Relaxed crystal structures

NdIr2Ge2 (P4/nmm), relaxed in r2SCAN:
{"group": "P4/nmm", "origin": 2, "cell": {"a": 4.262, "c": 10.059}, "sites": [["Nd", "2c", 0.25, 0.25, 0.255], ["Ir", "2a", 0.75, 0.25, 0], ["Ir", "2c", 0.25, 0.25, 0.6263], ["Ge", "2b", 0.75, 0.25, 0.5], ["Ge", "2c", 0.25, 0.25, 0.8689]]}

SmIr2B2 (Fddd), relaxed in r2SCAN:
{"group": "Fddd", "origin": 2, "cell": {"a": 5.98, "b": 9.329, "c": 10.621}, "sites": [["Sm", "8a", 0.125, 0.125, 0.125], ["Ir", "16g", 0.125, 0.125, 0.4954], ["B", "16f", 0.125, 0.445, 0.125]]}

Tb4Ir7Ge6 (Im-3m), relaxed in r2SCAN:
{"group": "Im-3m", "cell": {"a": 8.369}, "sites": [["Tb", "8c", 0.25, 0.25, 0.25], ["Ir", "2a", 0, 0, 0], ["Ir", "12d", 0.25, 0, 0.5], ["Ge", "12e", 0.3203, 0, 0]]}

ThIr5 (P6/mmm), relaxed in r2SCAN:
{"group": "P6/mmm", "cell": {"a": 5.298, "c": 4.349}, "sites": [["Th", "1a", 0, 0, 0], ["Ir", "2c", "1/3", "2/3", 0], ["Ir", "3g", 0.5, 0, 0.5]]}
